Relaxed crystal structures

ZnBe2N2 (R-3m), relaxed in HSE06:
{"group": "R-3m", "cell": {"a": 2.979, "c": 17.309}, "sites": [["Zn", "3a", 0, 0, 0], ["N", "6c", 0, 0, 0.1049], ["Be", "6c", 0, 0, 0.2086]]}

ZnBe2N2 (R3m), relaxed in HSE06:
{"group": "R3m", "cell": {"a": 2.947, "c": 16.254}, "sites": [["N", "3a", 0, 0, 0], ["Be", "3a", 0, 0, 0.1033], ["Be", "3a", 0, 0, 0.3482], ["N", "3a", 0, 0, 0.4709], ["Zn", "3a", 0, 0, 0.882]]}

MgZn2N2 (P-3m1), relaxed in HSE06:
{"group": "P-3m1", "cell": {"a": 3.321, "c": 5.719}, "sites": [["Mg", "1a", 0, 0, 0], ["Zn", "2d", "1/3", "2/3", 0.6536], ["N", "2d", "1/3", "2/3", 0.2352]]}

Zn2BeN2 (P63/mmc), relaxed in HSE06:
{"group": "P6_3/mmc", "cell": {"a": 3.064, "c": 12.321}, "sites": [["N", "2a", 0, 0, 0], ["N", "2c", "1/3", "2/3", 0.25], ["Be", "2b", 0, 0, 0.25], ["Zn", "4f", "1/3", "2/3", 0.0848]]}

ZnBe2N2 (P-3m1), relaxed in HSE06:
{"group": "P-3m1", "cell": {"a": 2.951, "c": 11.01}, "sites": [["N", "1a", 0, 0, 0], ["Zn", "2d", "1/3", "2/3", 0.0986], ["N", "2d", "1/3", "2/3", 0.2828], ["Be", "2c", 0, 0, 0.2891], ["Be", "2d", "1/3", "2/3", 0.4321], ["N", "1b", 0, 0, 0.5]]}

Mg2ZnN2 (P3m1), relaxed in HSE06:
{"group": "P3m1", "cell": {"a": 3.347, "c": 5.842}, "sites": [["Mg", "1a", 0, 0, 0], ["Zn", "1b", "1/3", "2/3", 0.6625], ["Mg", "1c", "2/3", "1/3", 0.3384], ["N", "1b", "1/3", "2/3", 0.2017], ["N", "1c", "2/3", "1/3", 0.7227]]}

Mg3Zn3N4 (I213), relaxed in HSE06:
{"group": "I2_13", "cell": {"a": 9.802}, "sites": [["Zn", "24c", 0.3904, 0.1565, 0.3803], ["Mg", "24c", 0.6104, 0.8526, 0.6179], ["N", "8a", 0.2501, 0.2501, 0.2501], ["N", "12b", 0.9723, 0, 0.25], ["N", "12b", 0.4735, 0, 0.25]]}

Mg3Zn2BeN4 (I212121), relaxed in HSE06:
{"group": "I2_12_12_1", "cell": {"a": 9.662, "b": 9.606, "c": 9.459}, "sites": [["Be", "8d", 0.3779, 0.1602, 0.3802], ["Zn", "8d", 0.3861, 0.3873, 0.1636], ["Zn", "8d", 0.1525, 0.3795, 0.404], ["Mg", "8d", 0.6166, 0.8485, 0.6225], ["Mg", "8d", 0.6155, 0.6117, 0.8575], ["Mg", "8d", 0.8514, 0.6121, 0.6114], ["N", "8d", 0.2601, 0.2455, 0.2661], ["N", "4a", 0.9716, 0, 0.25], ["N", "4b", 0.25, 0.9592, 0], ["N", "4c", 0, 0.25, 0.9751], ["N", "4a", 0.4638, 0, 0.25], ["N", "4b", 0.25, 0.4662, 0], ["N", "4c", 0, 0.25, 0.5083]]}

Mg3Zn3N4 (R32), relaxed in HSE06:
{"group": "R32", "cell": {"a": 5.344, "c": 13.923}, "sites": [["Zn", "9d", 0.2994, 0, 0], ["Mg", "9e", 0.6993, 0, 0.5], ["N", "6c", 0, 0, 0.1067], ["N", "6c", 0, 0, 0.3921]]}

CaMgZn4N4 (P-3m1), relaxed in HSE06:
{"group": "P-3m1", "cell": {"a": 3.388, "c": 11.674}, "sites": [["Ca", "1a", 0, 0, 0], ["Mg", "1b", 0, 0, 0.5], ["N", "2d", "1/3", "2/3", 0.1348], ["Zn", "2d", "1/3", "2/3", 0.8131], ["Zn", "2d", "1/3", "2/3", 0.3328], ["N", "2d", "1/3", "2/3", 0.6149]]}

Mg3Zn3N4 (Pa-3), relaxed in HSE06:
{"group": "Pa-3", "cell": {"a": 9.797}, "sites": [["Zn", "24d", 0.3971, 0.1536, 0.3837], ["Mg", "24d", 0.8877, 0.6499, 0.8744], ["N", "8c", 0.2546, 0.2546, 0.2546], ["N", "24d", 0.9728, 0.0053, 0.2508]]}

Mg3Zn3N4 (P3m1), relaxed in HSE06:
{"group": "P3m1", "cell": {"a": 3.377, "c": 12.169}, "sites": [["N", "1a", 0, 0, 0], ["Mg", "1b", "1/3", "2/3", 0.081], ["N", "1b", "1/3", "2/3", 0.253], ["Zn", "1a", 0, 0, 0.2532], ["Mg", "1b", "1/3", "2/3", 0.4249], ["N", "1a", 0, 0, 0.5015], ["Zn", "1c", "2/3", "1/3", 0.5812], ["N", "1c", "2/3", "1/3", 0.7483], ["Zn", "1a", 0, 0, 0.7451], ["Mg", "1c", "2/3", "1/3", 0.9194]]}

Mg3Zn3N4 (Pmc21), relaxed in HSE06:
{"group": "Pmc2_1", "cell": {"a": 3.378, "b": 5.838, "c": 12.18}, "sites": [["N", "2a", 0, -0.0011, -0.0004], ["N", "2b", 0.5, 0.5023, 0], ["Zn", "2a", 0, 0.3311, 0.0805], ["Mg", "2b", 0.5, 0.8358, 0.0804], ["N", "2a", 0, 0.3327, 0.2489], ["N", "2b", 0.5, 0.8324, 0.2508], ["Zn", "2a", 0, -0.0014, 0.2508], ["Zn", "2b", 0.5, 0.4991, 0.2464], ["Mg", "2a", 0, 0.3365, 0.4206], ["Mg", "2b", 0.5, 0.8292, 0.4222]]}
